Relaxed structures: CaNiAu

In CaNiAu, every Au atom was replaced by Cu, Zn or Pd. Each began in the structure of CaNiAu, and the atoms and the lattice relaxed within its symmetry.

CaNiAu (Imma), relaxed in PBEsol:
{"group": "Imma", "cell": {"a": 5.212, "b": 5.504, "c": 7.326}, "sites": [["Au", "4b", 0, 0, 0.5], ["Ca", "4e", 0, 0.25, 0.1175], ["Ni", "4d", 0.25, 0.25, 0.75]]}

CaNiCu (Imma), relaxed in PBEsol:
{"group": "Imma", "cell": {"a": 5.037, "b": 5.137, "c": 7.182}, "sites": [["Ca", "4e", 0, 0.25, 0.373], ["Cu", "4d", 0.25, 0.25, 0.75], ["Ni", "4a", 0, 0, 0]]}

CaNiZn (Imma), relaxed in PBEsol:
{"group": "Imma", "cell": {"a": 5.289, "b": 5.305, "c": 7.134}, "sites": [["Ca", "4e", 0, 0.25, 0.3665], ["Ni", "4a", 0, 0, 0], ["Zn", "4d", 0.25, 0.25, 0.75]]}

CaNiZn (Imma), held on the lattice of CaNiAu, relaxed in r2SCAN:
{"group": "Imma", "cell": {"a": 5.229, "b": 5.613, "c": 7.331}, "sites": [["Ca", "4e", 0, 0.25, 0.1134], ["Ni", "4d", 0.25, 0.25, 0.75], ["Zn", "4b", 0, 0, 0.5]]}

CaNiZn (Imma), held on the lattice of CaNiAu, relaxed in PBEsol:
{"group": "Imma", "cell": {"a": 5.212, "b": 5.504, "c": 7.326}, "sites": [["Ca", "4e", 0, 0.25, 0.115], ["Ni", "4d", 0.25, 0.25, 0.75], ["Zn", "4b", 0, 0, 0.5]]}
